Relaxed structures: C2/c Nb2O5(100) on Pcca BiGaO3(010)

2 cells of Nb2O5(100) on 1 of BiGaO3(010), with [001] along [100]; the film is strained by +1.5% and −2.4% in the plane and +0.3% along its normal. The learned potential PET-MAD placed the film on the substrate, for up to three pairs of terminations. DFT then relaxed up to 6 Å on each side of the interface, with the rest of the substrate held and the rest of the film rigid, and the same atoms of each slab alone.

The interface (16 Bi, 16 Ga, 24 Nb and 108 O atoms), relaxed in r2SCAN+rVV10:
164
Lattice="5.4134 0 0 0 9.8779 0 0 0 53.76" pbc="T T F"
Bi 4.072 3.825 7.069
Bi 4.05 8.764 7.072
O 3.365 0.683 7.762
O 2.163 4.088 7.766
O 4.756 5.623 7.759
O 0.546 9.03 7.766
O 5.036 2.805 8.716
O 3.084 7.744 8.717
Ga 3.898 1.407 9.33
Ga 1.305 3.537 9.255
Ga 4.221 6.343 9.33
Ga 1.401 8.476 9.257
O 2.5 2.376 10.09
O 0.205 7.316 10.089
O 4.879 0.551 10.633
O 0.538 4.495 10.65
O 3.241 5.491 10.636
O 2.169 9.433 10.65
Bi 4.071 3.86 11.849
Bi 4.05 8.799 11.846
Bi 1.331 1.16 11.863
Bi 1.375 6.098 11.861
O 3.219 0.504 13.044
O 2.194 4.435 13.044
O 4.901 5.443 13.044
O 0.512 9.374 13.044
O 0 2.47 13.711
O 2.707 7.408 13.711
Ga 4.06 1.39 14.428
Ga 1.353 3.549 14.428
Ga 4.06 6.329 14.428
Ga 1.353 8.488 14.428
O 2.707 2.47 15.146
O 0 7.408 15.146
O 4.901 0.504 15.813
O 0.512 4.435 15.813
O 3.219 5.443 15.813
O 2.194 9.374 15.813
Bi 1.353 1.125 17
Bi 4.06 3.814 17
Bi 1.353 6.064 17
Bi 4.06 8.753 17
O 3.219 0.504 18.187
O 2.194 4.435 18.187
O 4.901 5.443 18.187
O 0.512 9.374 18.187
O 0 2.47 18.854
O 2.707 7.408 18.854
Ga 4.06 1.39 19.571
Ga 1.353 3.549 19.571
Ga 4.06 6.329 19.571
Ga 1.353 8.488 19.571
O 2.707 2.47 20.289
O 0 7.408 20.289
O 4.901 0.504 20.956
O 0.512 4.435 20.956
O 3.219 5.443 20.956
O 2.194 9.374 20.956
Bi 4.033 3.777 22.131
Bi 4.087 8.717 22.132
Bi 1.366 1.073 22.162
Bi 1.34 6.013 22.16
O 3.23 0.401 23.37
O 2.182 4.406 23.367
O 4.892 5.337 23.373
O 0.525 9.345 23.373
O 5.174 2.558 23.916
O 2.944 7.498 23.917
Ga 1.158 3.553 24.636
Ga 1.544 8.486 24.645
Ga 3.974 1.409 24.749
Ga 4.146 6.352 24.75
O 2.268 2.113 25.183
O 0.435 7.051 25.193
O 4.75 0.961 26.325
O 0.775 4.255 26.256
O 3.362 5.897 26.321
O 1.937 9.2 26.261
Bi 1.32 1.169 26.895
Bi 1.388 6.094 26.909
O 5.276 4.51 29.134
O 2.523 4.821 29.096
O 5.335 9.418 29.099
O 2.586 9.819 29.165
O 2.879 7.282 29.724
O 0.197 2.04 29.805
Nb 4.121 0.805 29.881
Nb 1.422 3.509 29.92
Nb 4.099 5.742 29.869
Nb 1.401 8.446 29.902
O 2.932 2.369 29.978
O 0.149 6.985 30.015
O 4.034 0.249 31.685
O 1.268 4.106 31.706
O 3.946 5.192 31.673
O 1.332 9.027 31.702
O 2.073 1.867 33.034
O 4.774 2.477 33.048
O 4.777 7.414 33.038
O 2.068 6.806 33.051
Nb 3.541 0.892 33.42
Nb 0.832 3.446 33.438
Nb 3.539 5.831 33.423
Nb 0.834 8.385 33.429
O 5.389 0.075 34.23
O 2.678 4.272 34.233
O 5.383 5.016 34.228
O 2.681 9.215 34.234
O 3.683 1.805 35.341
O 0.98 2.541 35.341
O 3.683 6.744 35.341
O 0.98 7.48 35.341
Nb 0.124 0.973 36.147
Nb 0.124 5.912 36.147
Nb 2.823 3.353 36.154
Nb 2.823 8.292 36.154
O 1.58 0.001 36.539
O 4.281 4.352 36.528
O 1.58 4.94 36.539
O 4.281 9.291 36.528
O 5.088 1.649 37.882
O 2.366 2.693 37.883
O 5.088 6.587 37.882
O 2.366 7.632 37.883
O 0.448 4.343 39.223
O 3.158 4.937 39.234
O 0.448 9.281 39.223
O 3.158 9.876 39.234
Nb 4.619 0.99 39.608
Nb 1.903 3.372 39.613
Nb 4.619 5.929 39.608
Nb 1.903 8.311 39.613
O 1.051 1.806 40.422
O 3.763 2.543 40.42
O 1.051 6.745 40.422
O 3.763 7.482 40.42
O 4.774 0.072 41.528
O 2.064 4.275 41.528
O 4.774 5.011 41.528
O 2.064 9.214 41.528
Nb 1.216 0.902 42.33
Nb 3.925 3.445 42.323
Nb 1.216 5.841 42.33
Nb 3.925 8.384 42.323
O 2.683 1.862 42.721
O 5.39 2.484 42.728
O 2.683 6.801 42.721
O 5.39 7.423 42.728
O 0.754 0.269 44.075
O 3.454 4.081 44.065
O 0.754 5.208 44.075
O 3.454 9.02 44.065
Nb 0.672 0.816 45.875
O 4.525 2.035 45.943
O 1.808 2.362 45.935
Nb 3.369 3.522 45.861
Nb 0.672 5.755 45.875
O 4.525 6.974 45.943
O 1.808 7.301 45.935
Nb 3.369 8.461 45.861
O 4.818 4.522 46.656
O 2.123 4.816 46.662
O 4.818 9.461 46.656
O 2.123 9.755 46.662

The strained slab of C2/c Nb2O5(100) alone (24 Nb and 60 O atoms), relaxed in r2SCAN+rVV10:
84
Lattice="5.4134 0 0 0 9.8779 0 0 0 30.72" pbc="T T F"
O 5.264 4.574 6.583
O 2.552 4.789 6.595
O 5.36 9.408 6.623
O 2.648 9.828 6.621
O 0.17 2.08 7.117
O 2.893 7.284 7.121
Nb 4.128 0.842 7.379
Nb 1.42 3.539 7.382
Nb 4.12 5.783 7.377
Nb 1.422 8.477 7.388
O 2.891 2.353 7.57
O 0.186 7 7.567
O 4.083 0.277 9.188
O 1.23 4.116 9.178
O 3.942 5.207 9.176
O 1.382 9.048 9.194
O 2.089 1.887 10.525
O 2.082 6.825 10.549
O 4.795 7.434 10.526
O 4.788 2.494 10.552
Nb 3.556 0.91 10.913
Nb 0.848 3.466 10.921
Nb 3.554 5.848 10.921
Nb 0.852 8.405 10.915
O 5.407 0.091 11.725
O 2.689 4.287 11.723
O 5.399 5.035 11.722
O 2.699 9.231 11.729
O 3.697 1.823 12.834
O 0.994 2.559 12.834
O 3.697 6.762 12.834
O 0.994 7.498 12.834
Nb 0.138 0.991 13.641
Nb 2.837 3.371 13.648
Nb 0.138 5.93 13.641
Nb 2.837 8.31 13.648
O 1.594 0.019 14.032
O 4.295 4.37 14.022
O 1.594 4.958 14.032
O 4.295 9.309 14.022
O 5.102 1.667 15.375
O 2.38 2.711 15.377
O 5.102 6.605 15.375
O 2.38 7.65 15.377
O 3.172 0.016 16.727
O 0.462 4.361 16.716
O 3.172 4.955 16.727
O 0.462 9.3 16.716
Nb 4.632 1.008 17.102
Nb 1.917 3.39 17.106
Nb 4.632 5.947 17.102
Nb 1.917 8.329 17.106
O 1.065 1.824 17.915
O 3.777 2.561 17.914
O 1.065 6.763 17.915
O 3.777 7.5 17.914
O 4.788 0.09 19.021
O 2.078 4.293 19.021
O 4.788 5.029 19.021
O 2.078 9.232 19.021
Nb 1.23 0.92 19.823
Nb 3.939 3.463 19.816
Nb 1.23 5.859 19.823
Nb 3.939 8.402 19.816
O 2.697 1.88 20.214
O 5.404 2.502 20.221
O 2.697 6.819 20.214
O 5.404 7.441 20.221
O 0.767 0.287 21.569
O 3.468 4.099 21.558
O 0.767 5.226 21.569
O 3.468 9.038 21.558
Nb 0.686 0.834 23.369
O 4.539 2.053 23.437
O 1.822 2.38 23.428
Nb 3.383 3.54 23.355
Nb 0.686 5.773 23.369
O 4.539 6.992 23.437
O 1.822 7.319 23.428
Nb 3.383 8.479 23.355
O 4.832 4.54 24.149
O 4.832 9.479 24.149
O 2.137 4.834 24.156
O 2.137 9.773 24.156
